Relaxed structures: amorphous Ni81Zr19

A learned potential made each cell by melting and quenching, and DFT then relaxed it at 0 K.

A cell of the glass, with its volume free (Ni81Zr19), relaxed in r2SCAN:
100
Lattice="10.796 0 0 0 10.796 0 0 0 10.796" pbc="T T T"
Ni 3.512 1.255 0.18
Zr 6.179 5.95 0.237
Ni 10.596 2.842 0.305
Zr 9.365 6.852 0.293
Ni 8.745 4.25 0.397
Ni 7.531 8.449 0.359
Zr 6.139 1.09 0.646
Ni 3.621 6.645 0.606
Ni 5.326 8.456 0.66
Ni 1.164 7.006 0.778
Ni 0.016 9.29 0.84
Ni 8.639 10.388 0.776
Zr 3.882 3.764 0.909
Ni 8.464 1.944 1.109
Ni 6.671 3.569 1.233
Ni 0.104 4.796 1.602
Ni 10.551 0.873 1.652
Ni 4.308 10.317 1.672
Ni 1.983 0.211 1.829
Ni 1.663 2.702 1.779
Ni 2.332 5.558 2.226
Ni 6.716 9.773 2.226
Ni 8.752 5.506 2.413
Ni 6.883 7.277 2.455
Ni 1.904 8.456 2.45
Ni 8.948 8.6 2.49
Ni 3.963 1.601 2.626
Ni 4.918 5.574 2.654
Zr 4.336 8.06 2.917
Ni 6.837 1.446 3.093
Ni 8.791 0.106 3.159
Zr 9.467 2.847 3.248
Ni 5.6 3.382 3.249
Zr 0.077 6.812 3.31
Ni 0.316 9.966 3.293
Ni 3.345 3.742 3.418
Ni 1.031 4.151 3.721
Ni 7.009 5.149 3.756
Ni 2.954 10.149 3.81
Ni 5.198 10.641 3.949
Zr 1.729 1.508 4.259
Ni 8.409 6.988 4.306
Ni 3.187 6.253 4.385
Ni 5.721 6.883 4.745
Zr 7.069 9.111 4.751
Ni 9.609 4.781 4.862
Ni 10.165 0.77 5.003
Ni 7.35 3.269 5.014
Ni 9.658 9.152 4.956
Ni 7.68 0.825 5.268
Zr 4.975 2.038 5.305
Ni 5.223 4.647 5.409
Zr 1.56 8.687 5.376
Ni 1.164 5.642 5.525
Ni 4.256 8.74 5.459
Ni 2.868 4.029 5.56
Ni 0.564 3.127 5.851
Ni 10.1 6.96 5.944
Ni 3.19 10.782 6.196
Ni 5.645 10.532 6.405
Zr 7.637 5.703 6.471
Zr 9.124 2.571 6.741
Ni 0.769 0.32 6.884
Ni 2.56 2.135 6.896
Zr 3.586 6.488 6.918
Ni 8.303 8.254 6.907
Ni 5.896 7.85 7.034
Ni 9.09 10.584 7.046
Ni 10.336 4.868 7.199
Ni 6.524 3.465 7.393
Ni 10.532 8.783 7.361
Ni 4.185 3.821 7.513
Ni 7.204 1.166 7.585
Ni 1.861 4.404 7.646
Ni 1.028 6.775 7.576
Ni 2.03 8.994 7.838
Ni 4.245 9.423 7.889
Ni 5.672 5.627 8.171
Zr 4.834 1.467 8.444
Ni 0.654 2.275 8.416
Ni 9.507 6.624 8.428
Ni 2.556 0.425 8.65
Zr 6.833 9.698 8.731
Ni 7.331 7.251 8.99
Ni 9.654 3.687 9.1
Ni 7.731 4.878 9.08
Ni 0.457 10.203 9.158
Ni 2.561 7.149 9.31
Ni 4.862 7.592 9.321
Ni 2.776 2.886 9.377
Ni 9.138 9.028 9.417
Ni 3.687 5.171 9.475
Ni 0.409 7.896 9.541
Zr 9.42 0.952 9.571
Ni 7.489 2.542 9.582
Ni 5.503 3.691 9.689
Zr 1.001 4.979 9.916
Ni 4.695 10.19 10.028
Ni 1.227 1.16 10.543
Zr 2.487 9.258 10.713

A cell of the glass, with its volume free (Ni81Zr19), relaxed in r2SCAN:
100
Lattice="10.7901 0 0 0 10.7901 0 0 0 10.7901" pbc="T T T"
Ni 2.07 9.992 0.047
Ni 4.806 3.413 0.197
Ni 10.525 10.05 0.312
Ni 0.552 3.215 0.464
Zr 8.261 6.41 0.553
Ni 3.283 5.308 0.688
Ni 5.725 5.59 0.653
Ni 1.482 7.854 0.733
Ni 6.252 7.954 1.028
Ni 8.368 0.249 1.224
Ni 1.142 1.049 1.166
Zr 7.258 3.316 1.239
Ni 3.691 8.876 1.382
Ni 2.822 2.993 1.452
Ni 8.882 8.776 1.481
Ni 1.247 5.085 1.802
Ni 10.466 6.838 1.788
Ni 9.531 2.209 1.881
Ni 9.713 4.617 1.95
Ni 5.214 1.956 2.057
Zr 6.052 10.177 2.168
Ni 3.306 0.528 2.284
Ni 4.813 4.303 2.435
Ni 10.285 0.032 2.537
Ni 1.608 9.678 2.535
Ni 7.01 5.357 2.771
Zr 4.71 6.91 2.946
Ni 2.046 7.307 2.976
Ni 7.493 1.468 3.142
Ni 7.451 7.746 3.089
Zr 0.883 2.722 3.194
Ni 2.815 5.006 3.386
Ni 3.946 9.369 3.649
Ni 3.539 2.683 3.697
Ni 8.346 9.969 3.669
Ni 8.705 3.595 3.798
Zr 10.427 8.212 3.848
Ni 8.925 6.064 3.87
Ni 0.382 5.401 3.974
Ni 4.98 0.831 4.139
Ni 9.543 1.465 4.399
Ni 2.557 0.43 4.467
Zr 6.141 3.329 4.478
Ni 6.195 9.044 4.621
Ni 0.408 10.471 4.644
Ni 6.397 6.443 4.915
Ni 2.163 8.882 4.976
Ni 4.388 5.05 5.184
Ni 7.047 0.439 5.304
Ni 2.14 3.877 5.377
Ni 8.237 8.041 5.363
Ni 4.421 7.697 5.525
Ni 0.846 1.827 5.56
Zr 2.069 6.397 5.645
Ni 8.088 4.91 5.736
Ni 3.415 1.961 5.904
Ni 9.959 6.578 6.036
Ni 8.055 2.476 6.071
Zr 10.41 4.08 6.25
Zr 4.465 10.217 6.233
Zr 9.237 10.42 6.251
Ni 0.385 8.657 6.522
Ni 5.658 1.794 6.609
Ni 6.168 4.447 6.957
Ni 7.012 9.481 7.066
Zr 1.561 0.061 7.22
Ni 3.95 3.797 7.281
Ni 4.481 6.244 7.33
Ni 2.741 8.154 7.339
Zr 7.178 6.795 7.406
Ni 10.185 1.704 7.544
Ni 1.783 2.804 7.502
Ni 0.577 6.763 7.918
Ni 9.301 8.123 7.869
Ni 7.807 0.917 8.048
Ni 8.515 3.524 8.145
Ni 5.078 8.485 8.051
Ni 3.683 1.568 8.204
Ni 2.347 5.286 8.151
Ni 5.615 0.095 8.543
Ni 9.347 5.745 8.638
Ni 10.186 10.235 8.71
Ni 3.338 9.981 8.818
Zr 6.072 2.729 8.867
Ni 0.158 3.649 8.857
Ni 1.197 8.711 9.098
Ni 4.602 5.033 9.312
Ni 1.268 1.371 9.513
Ni 7.108 4.979 9.484
Ni 2.639 3.455 9.741
Ni 6.054 7.107 9.659
Zr 7.719 9.469 9.757
Zr 3.47 7.393 9.864
Zr 9.448 1.584 10.041
Zr 0.747 5.695 10.247
Ni 9.998 7.929 10.155
Ni 9.186 4.118 10.434
Ni 5.187 9.454 10.351
Zr 3.813 1.011 10.68
Ni 6.506 1.012 10.745

A cell of the glass, with its volume free (Ni81Zr19), relaxed in r2SCAN:
100
Lattice="10.7783 0 0 0 10.7783 0 0 0 10.7783" pbc="T T T"
Ni 5.376 0.447 0.004
Ni 2.892 1.544 0.046
Ni 7.263 9.546 0.099
Zr 0.726 8.322 0.215
Ni 9.412 3.736 0.377
Ni 5.936 4.751 0.704
Ni 5.044 8.949 0.682
Ni 2.73 10.012 0.776
Ni 1.576 5.872 0.917
Ni 9.608 6.259 0.92
Ni 0.585 0.335 1.052
Ni 9.367 1.54 1.227
Ni 7.241 2.809 1.157
Ni 1.026 2.894 1.243
Ni 4.552 6.569 1.388
Zr 7.079 7.197 1.526
Ni 4.999 2.132 1.69
Zr 3.367 4.082 1.71
Ni 9.262 8.696 1.727
Zr 7.009 0.294 2.105
Ni 2.518 1.352 2.324
Ni 7.904 4.807 2.264
Ni 2.916 8.042 2.279
Ni 4.332 10.576 2.37
Zr 10.558 4.584 2.611
Ni 0.513 7.358 2.617
Ni 5.61 4.394 2.97
Ni 5.351 8.528 2.953
Ni 9.471 10.663 2.966
Ni 0.237 1.66 3.135
Zr 1.258 9.918 3.157
Ni 8.873 2.574 3.332
Ni 2.114 5.694 3.26
Ni 9.032 6.807 3.273
Ni 6.628 2.438 3.708
Ni 1.848 3.244 3.729
Ni 4.466 6.431 3.716
Ni 6.793 6.457 4.117
Zr 4.203 1.868 4.188
Zr 7.749 8.89 4.365
Ni 5.699 10.469 4.416
Ni 10.346 8.572 4.506
Ni 3.714 4.414 4.559
Ni 8.674 4.793 4.573
Ni 3.43 9.849 4.629
Ni 7.937 0.638 4.668
Ni 0.063 6.186 4.698
Ni 1.819 1.019 4.882
Zr 2.41 7.503 4.975
Ni 5.235 8.132 5.203
Ni 10.198 0.337 5.263
Zr 10.575 3.026 5.477
Zr 6.063 4.392 5.589
Ni 1.688 4.815 5.57
Ni 8.098 2.799 5.737
Ni 8.723 6.881 5.697
Ni 6.098 1.494 5.945
Ni 2.67 2.82 6.15
Ni 4.244 6.14 6.259
Ni 9.02 9.294 6.536
Ni 3.834 0.599 6.553
Zr 1.276 9.93 6.642
Ni 6.404 9.88 6.648
Ni 0.077 7.683 6.66
Ni 10.328 5.307 6.822
Ni 3.873 8.92 6.907
Ni 8.073 0.872 7.111
Ni 0.834 1.537 7.14
Ni 8.043 4.963 7.133
Ni 4.713 2.799 7.228
Ni 1.88 6.334 7.215
Zr 6.576 7.374 7.271
Ni 1.119 3.849 7.838
Ni 6.977 2.953 7.911
Ni 3.336 4.562 7.927
Ni 9.413 3.099 8.043
Ni 8.989 7.026 8.041
Ni 9.953 0.287 8.186
Ni 5.636 5.084 8.172
Ni 5.815 0.799 8.264
Ni 2.756 2.035 8.432
Ni 4.085 7.101 8.394
Ni 1.944 8.306 8.496
Ni 8.023 9.636 8.616
Ni 10.355 8.796 8.695
Ni 5.758 9.163 9.065
Zr 3.594 10.33 9.083
Zr 10.629 5.441 9.442
Ni 2.113 6.143 9.439
Ni 1.149 10.494 9.521
Zr 7.889 1.365 9.806
Zr 0.305 2.084 9.756
Zr 4.929 2.878 9.822
Zr 7.681 5.003 9.773
Ni 5.898 6.977 10.018
Ni 2.239 3.855 10.084
Ni 4.142 5.379 10.138
Ni 8.653 7.799 10.173
Ni 3.292 7.802 10.549
Ni 9.554 10.256 10.515

A cell of the glass, with its volume free (Ni81Zr19), relaxed in r2SCAN:
100
Lattice="10.7818 0 0 0 10.7818 0 0 0 10.7818" pbc="T T T"
Ni 4.476 0.608 0.082
Ni 2.416 1.713 0.093
Ni 6.201 9.666 0.09
Ni 6.769 1.185 0.357
Zr 7.451 6.046 0.4
Ni 2.654 9.959 0.356
Ni 9.891 6.709 0.533
Ni 6.871 3.587 0.602
Ni 8.758 10.535 0.621
Ni 0.449 0.72 0.816
Zr 9.19 2.337 0.751
Ni 1.965 7.816 0.916
Ni 3.208 5.727 0.964
Ni 10.324 4.399 1.24
Zr 4.369 3.184 1.324
Ni 1.836 3.694 1.47
Ni 6.044 8.024 1.815
Ni 8.402 8.262 1.819
Ni 5.414 5.687 2.065
Ni 1.101 5.985 2.061
Ni 2.943 0.862 2.154
Ni 7.024 10.307 2.166
Ni 5.312 0.998 2.292
Ni 1.242 9.847 2.262
Ni 10.671 7.943 2.473
Ni 7.52 1.924 2.666
Zr 4.146 9.421 2.665
Ni 7.34 4.364 2.774
Ni 9.462 5.84 2.794
Zr 9.476 10.19 3.118
Zr 0.8 1.666 3.225
Ni 7.265 6.658 3.306
Ni 2.041 7.896 3.282
Ni 9.335 3.424 3.397
Ni 5.474 3.023 3.549
Ni 0.711 4.238 3.527
Zr 3.256 5.591 3.578
Ni 2.872 3.006 3.667
Ni 5.067 7.376 4.021
Ni 7.021 8.933 4.021
Ni 9.109 7.749 4.233
Ni 4.056 0.995 4.311
Ni 2.266 10.245 4.324
Ni 5.86 5.161 4.488
Ni 9.071 1.46 4.555
Ni 0.438 6.368 4.56
Zr 6.54 0.624 4.71
Ni 0.47 8.742 5.05
Ni 7.382 3.11 5.127
Zr 8.655 5.365 5.234
Ni 3.038 7.893 5.277
Ni 4.768 9.48 5.337
Ni 0.152 0.306 5.491
Ni 2.097 4.501 5.558
Ni 8.873 9.696 5.649
Ni 2.273 1.647 5.77
Zr 4.439 3.246 5.81
Zr 0.024 3.138 5.886
Zr 6.546 7.611 6.19
Ni 4.218 5.965 6.298
Ni 9.744 7.427 6.464
Ni 4.61 0.664 6.709
Ni 6.416 4.887 6.742
Zr 2.328 9.934 6.828
Zr 1.488 6.774 6.943
Ni 6.671 10.197 6.944
Zr 8.763 1.002 7.154
Ni 6.299 2.383 7.346
Ni 8.377 3.74 7.29
Ni 4.088 8.075 7.539
Ni 0.721 1.233 7.593
Ni 10.28 5.198 7.571
Ni 10.688 9.544 7.71
Ni 8.38 8.696 7.843
Ni 1.768 4.051 7.891
Ni 8.123 6.241 8.04
Ni 4.537 4.222 8.144
Ni 10.197 2.96 8.419
Zr 3.197 1.831 8.477
Ni 5.714 6.443 8.482
Ni 3.297 6.065 8.729
Ni 6.123 8.77 8.736
Ni 5.814 0.552 8.879
Ni 10.131 7.266 8.856
Ni 6.861 4.413 9.033
Ni 3.898 9.963 8.997
Ni 1.977 8.273 9.126
Ni 7.922 10.505 9.232
Ni 7.893 2.289 9.302
Ni 1.515 10.72 9.311
Ni 10.054 0.787 9.483
Ni 5.384 2.674 9.735
Ni 9.242 4.685 9.775
Ni 2.994 3.924 10.012
Zr 1.07 5.665 10.052
Ni 8.138 8.249 10.147
Ni 0.662 2.986 10.252
Ni 5.087 5.117 10.435
Zr 4.342 7.743 10.494
Zr 10.676 9.085 10.638

A cell of the glass, with its volume free (Ni81Zr19), relaxed in r2SCAN:
100
Lattice="10.7875 0 0 0 10.7875 0 0 0 10.7875" pbc="T T T"
Zr 3.161 8.851 0.293
Ni 7.368 10.69 0.279
Zr 4.711 0.761 0.462
Ni 9.349 8.735 0.519
Ni 0.076 3.65 0.662
Ni 2.127 4.988 0.709
Ni 8.939 2.053 0.765
Ni 4.303 3.384 0.863
Ni 0.411 1.328 0.987
Zr 4.602 5.965 1.207
Ni 5.628 8.94 1.227
Ni 0.669 9.793 1.27
Ni 9.356 6.507 1.352
Ni 1.142 7.315 1.393
Ni 7.167 5.655 1.725
Ni 2.447 0.488 1.8
Zr 6.726 2.974 2.164
Ni 7.617 8.172 2.245
Ni 9.011 4.265 2.314
Ni 0.419 5.208 2.281
Zr 8.913 0.002 2.381
Zr 2.058 2.972 2.562
Ni 6.367 0.1 2.665
Ni 10.136 8.441 2.738
Ni 4.182 10.054 2.746
Ni 10.255 2.446 2.844
Ni 4.405 1.713 2.873
Ni 2.661 5.957 2.872
Ni 4.233 7.79 2.966
Ni 4.373 4.136 3.235
Ni 0.466 0.343 3.403
Zr 1.862 8.898 3.435
Ni 5.809 6.181 3.637
Zr 8.857 6.469 3.947
Ni 0.701 6.731 3.938
Ni 7.312 4.462 4.141
Ni 2.703 0.523 4.207
Ni 8.548 9.129 4.313
Ni 10.715 4.329 4.385
Ni 6.07 2.411 4.515
Ni 5.038 0.305 4.764
Ni 7.383 0.396 4.821
Zr 6.191 8.585 4.764
Zr 8.967 2.507 5.041
Ni 0.962 2.025 5.098
Ni 3.481 2.547 5.055
Ni 3.744 9.122 5.072
Zr 2.352 4.921 5.183
Ni 9.764 0.088 5.302
Ni 10.53 8.43 5.29
Ni 5.074 4.464 5.369
Ni 4.237 6.778 5.447
Ni 1.191 10.317 5.8
Ni 6.79 6.175 5.863
Ni 1.947 7.782 5.936
Ni 8.965 4.997 6.08
Ni 0.227 6.126 6.132
Ni 7.057 3.698 6.379
Ni 3.394 0.08 6.491
Ni 8.021 9.667 6.538
Ni 8.761 7.399 6.6
Ni 0.269 3.667 6.713
Zr 5.136 1.947 6.923
Ni 7.69 1.252 7.064
Ni 5.744 10.144 7.079
Ni 10.161 1.261 7.319
Ni 3.16 3.687 7.305
Ni 10.238 9.501 7.396
Ni 2.687 6.09 7.513
Ni 6.59 7.864 7.74
Zr 3.86 8.436 7.681
Zr 1.851 1.59 7.794
Zr 5.183 5.336 7.753
Ni 9.019 3.373 7.876
Ni 0.757 7.444 8.024
Ni 9.919 5.653 8.142
Ni 1.724 9.774 8.148
Ni 7.625 5.633 8.172
Ni 6.751 3.233 8.568
Ni 3.864 0.1 8.824
Ni 7.814 9.771 8.832
Ni 6.184 0.779 8.998
Zr 1.149 4.51 9.017
Ni 9.31 7.838 8.963
Ni 8.401 1.555 9.275
Ni 4.487 2.643 9.31
Ni 10.701 2.312 9.501
Ni 5.581 9.346 9.602
Ni 3.61 4.737 9.66
Ni 4.81 7.056 9.675
Zr 10.084 10.623 9.782
Ni 2.375 6.818 9.857
Ni 0.743 8.583 10.058
Ni 1.91 0.215 10.231
Zr 8.674 4.379 10.346
Ni 6.098 4.747 10.308
Ni 10.756 6.332 10.305
Zr 7.273 7.419 10.392
Ni 2.262 2.585 10.557
Ni 6.646 2.355 10.671

A cell of the glass, with its volume free (Ni81Zr19), relaxed in r2SCAN:
100
Lattice="10.7959 0 0 0 10.7959 0 0 0 10.7959" pbc="T T T"
Zr 10.633 4.973 0.143
Zr 0.726 8.181 0.206
Ni 1.918 1.606 0.414
Ni 8.811 3.056 0.386
Ni 7.965 5.321 0.556
Ni 3.32 8.875 0.697
Ni 3.845 0.351 0.789
Ni 2.91 6.425 0.77
Ni 9.167 9.247 0.791
Ni 4.319 2.642 0.986
Ni 2.218 4.061 0.988
Zr 5.292 5.427 1.005
Ni 7.107 7.668 0.994
Ni 8.215 0.614 1.173
Ni 0.074 2.511 1.359
Zr 5.984 9.969 1.476
Zr 6.771 2.696 1.631
Ni 1.605 10.303 1.714
Ni 9.197 6.982 1.835
Ni 4.658 7.574 2.141
Ni 0.677 6.293 2.236
Ni 10.307 0.199 2.381
Ni 9.306 4.546 2.371
Ni 10.778 8.571 2.613
Ni 7.295 5.69 2.721
Ni 2.311 7.975 2.665
Ni 3.652 9.933 2.836
Zr 2.554 1.875 2.854
Ni 9.115 2.222 2.919
Ni 5.006 1.191 3.029
Ni 0.717 4.026 2.953
Ni 4.979 3.634 3.161
Zr 2.893 5.265 3.293
Zr 8.463 9.47 3.414
Ni 6.626 7.747 3.45
Ni 7.332 1.016 3.654
Ni 0.381 1.844 3.99
Ni 7.503 3.76 4.017
Ni 5.311 5.799 3.999
Ni 5.848 9.974 4.114
Zr 9.768 6.544 4.355
Zr 1.088 9.858 4.495
Ni 9.84 3.766 4.63
Zr 4.081 8.121 4.7
Ni 3.735 0.204 4.855
Ni 1.674 7.088 4.858
Ni 9.565 0.518 4.952
Ni 3.73 2.683 5.021
Ni 1.562 3.626 5.08
Ni 7.456 5.904 5.187
Ni 5.749 1.327 5.395
Ni 8.051 2.222 5.72
Ni 7.03 8.317 5.728
Ni 1.902 1.352 5.828
Ni 3.45 5.46 5.815
Zr 5.738 3.87 5.914
Ni 9.318 9.091 5.875
Ni 7.473 10.609 5.853
Ni 0.412 5.379 5.998
Ni 5.517 6.601 6.274
Ni 5.249 9.865 6.509
Ni 8.932 4.568 6.634
Ni 0.324 7.889 6.594
Ni 2.678 10.06 6.643
Zr 10.54 2.355 6.759
Ni 0.215 10.48 6.882
Ni 4.03 1.247 7.084
Ni 3.605 7.979 7.153
Zr 2.672 3.512 7.488
Ni 2.002 6.333 7.462
Zr 8.64 7.045 7.482
Ni 8.865 0.497 7.677
Ni 6.837 5.129 7.733
Ni 6.381 0.864 7.806
Ni 7.692 2.938 7.899
Ni 6.018 8.112 8.03
Ni 1.722 0.9 8.239
Ni 0.152 4.679 8.183
Ni 5.231 2.957 8.321
Ni 1.493 9.043 8.305
Zr 4.538 5.912 8.573
Ni 9.907 9.139 8.62
Ni 0.244 6.961 8.871
Zr 4.269 9.999 8.936
Ni 9.755 2.8 9.046
Ni 8.703 4.938 9.138
Ni 3.554 1.688 9.524
Ni 2.841 7.641 9.497
Zr 7.533 9.609 9.457
Ni 1.269 3.026 9.557
Ni 1.997 5.388 9.621
Ni 7.891 1.47 9.686
Ni 6.865 6.518 9.66
Ni 6.52 3.949 9.983
Ni 3.841 3.982 9.994
Zr 10.387 0.559 10.188
Ni 9.041 7.286 10.184
Ni 2.05 10.353 10.16
Ni 5.74 1.11 10.318
Ni 5.136 7.933 10.407
